Relaxed structures from a DFT study of these cases:
- bulk wurtzite Al0.67Sc0.33N; ordered alloy with zigzag chains of the rarer cation, stress-free
- bulk rock-salt TiN; stress-free
- a shorted capacitor of wurtzite Al0.67Sc0.33N (0001) between Ti-ended TiN(111) electrodes; 8 cation planes thick, ordered alloy with zigzag chains of the rarer cation, rock-salt TiN strained to fit the film, abrupt single-domain model

They can include metastable forms, forms that only their symmetry keeps from distorting, and reference structures, such as a clean host or a free molecule. Many lattices were held, and may come from another functional. Learned potentials proposed many of the starting structures, and made any amorphous part.

A periodic stack of film and electrode (16 Al, 35 N, 8 Sc and 16 Ti atoms), relaxed in r2SCAN+rVV10 with its third lattice vector free:
75
Lattice="5.6364 0 0 -2.8182 4.9051 0 0.0663 0.0177 29.9617" pbc="T T T"
N 2.961 1.844 1.764
N 0.144 3.061 1.766
N 2.674 4.904 2.106
Sc -0.835 4.905 2.229
Al -0.932 1.693 2.448
Al 1.887 3.209 2.449
N -1.014 1.803 4.306
N 1.805 3.1 4.307
N -0.747 4.904 4.434
Sc 2.794 4.904 4.738
Al 2.851 1.666 4.905
Al 0.032 3.236 4.904
N 2.919 1.773 6.781
N 0.101 3.128 6.78
N 2.694 4.903 6.924
Sc -0.869 4.903 7.289
Al -0.931 1.669 7.359
Al 1.888 3.233 7.36
N 4.631 1.767 9.245
N 1.813 3.13 9.245
N -0.787 4.9 9.45
Al 2.849 1.678 9.839
Al 0.031 3.217 9.839
Sc 2.769 4.901 9.79
N 2.927 1.779 11.716
N 0.11 3.116 11.716
N 2.699 4.899 11.972
Al -0.94 1.692 12.334
Al 1.878 3.202 12.334
Sc -0.831 4.9 12.251
N 4.608 1.781 14.205
N 1.79 3.112 14.207
N -0.786 4.899 14.423
Sc 2.755 4.9 14.627
Al 2.839 1.689 14.856
Al 0.019 3.202 14.855
N 2.93 1.827 16.715
N 0.11 3.061 16.712
Sc -0.77 4.899 17.338
Al 4.657 1.716 17.511
Al 1.841 3.183 17.494
Ti 1.835 4.9 19.877
Ti 3.213 2.443 19.964
Ti 0.405 2.463 19.964
Ti -1.004 4.903 20.075
N 0.392 0.829 21.166
N 3.238 0.815 21.168
N -1.01 3.263 21.18
N 1.814 3.278 21.166
Ti 1.812 1.643 22.414
Ti 4.631 1.637 22.411
Ti 0.409 4.092 22.413
Ti 3.215 4.095 22.411
N 0.402 2.457 23.702
N 3.216 2.456 23.706
N -1.008 4.911 23.688
N 1.811 4.909 23.709
Ti 0.409 0.818 24.997
Ti 3.209 0.81 24.999
Ti -1.008 3.285 24.993
Ti 1.803 3.269 24.991
N 4.619 1.642 26.206
N 0.387 4.08 26.245
N 3.218 4.122 26.224
N 1.826 1.634 26.252
Ti 0.394 2.431 27.41
Ti 3.232 2.523 27.416
Ti 1.798 4.92 27.401
Ti -0.998 4.911 27.484
N 1.783 3.133 29.044
N 4.609 1.795 29.069
N -0.778 4.919 29.722
Al 2.857 1.679 29.876
Al 0.032 3.249 29.881
Sc 2.786 4.919 29.895

A periodic stack of film and electrode (16 Al, 35 N, 8 Sc and 16 Ti atoms), relaxed in r2SCAN+rVV10 with its third lattice vector free:
75
Lattice="5.6364 0 0 -2.8182 4.9051 0 -2.7576 -1.7127 29.8862" pbc="T T T"
N 2.944 1.724 1.729
N 0.116 3.063 1.722
N -0.105 -0.045 2.128
Sc 1.994 -0.055 2.361
Al -0.934 1.654 2.435
Al 1.888 3.154 2.404
N -1.035 1.76 4.288
N 1.784 3.037 4.269
N 2.059 -0.055 4.47
Sc -0.06 -0.056 4.773
Al 2.838 1.63 4.93
Al 0.025 3.169 4.931
N 2.909 1.729 6.792
N 0.093 3.069 6.793
N -0.146 -0.055 6.919
Sc 1.934 -0.054 7.326
Al -0.945 1.616 7.404
Al 1.874 3.18 7.408
N -1.016 1.718 9.278
N 1.802 3.08 9.28
N 2.022 -0.054 9.453
Sc -0.056 -0.053 9.863
Al 2.836 1.625 9.898
Al 0.018 3.172 9.897
N 2.913 1.724 11.77
N 0.094 3.073 11.77
N -0.131 -0.054 11.994
Sc 1.966 -0.054 12.357
Al -0.949 1.638 12.408
Al 1.87 3.159 12.407
N -1.031 1.744 14.275
N 1.787 3.052 14.275
N 2.047 -0.055 14.491
Sc -0.068 -0.054 14.794
Al -2.795 1.634 14.926
Al 0.022 3.161 14.927
N -2.722 1.753 16.805
N 0.096 3.044 16.806
N -0.197 -0.053 16.874
Sc 1.907 -0.054 17.362
Al -0.943 1.597 17.419
Al -3.76 3.201 17.416
Ti -0.855 -0.061 19.931
Ti -2.318 2.377 19.972
Ti 0.51 2.418 19.973
Ti 1.934 -0.057 20.136
N -2.276 0.761 21.2
N 0.51 0.775 21.2
N -3.71 3.218 21.19
N -0.9 3.199 21.206
Ti -2.293 -0.874 22.443
Ti 0.514 -0.871 22.44
Ti -3.706 1.586 22.443
Ti -0.889 1.581 22.437
N -0.887 -0.054 23.741
N 1.928 -0.052 23.72
N -2.3 2.399 23.736
N 0.52 2.401 23.74
Ti -2.31 0.761 25.031
Ti 0.529 0.763 25.028
Ti -3.707 3.215 25.02
Ti -0.897 3.228 25.032
N -0.891 1.581 26.246
N -2.314 -0.893 26.259
N 0.497 -0.847 26.27
N -3.685 1.592 26.27
Ti -0.961 -0.059 27.481
Ti 1.925 -0.046 27.455
Ti 0.54 2.361 27.454
Ti -2.258 2.455 27.481
N -0.88 1.499 29.076
N -3.652 3.149 29.186
Al 0.199 -0.047 29.728
Al -2.776 1.386 29.722
Sc 2.782 -1.644 29.865
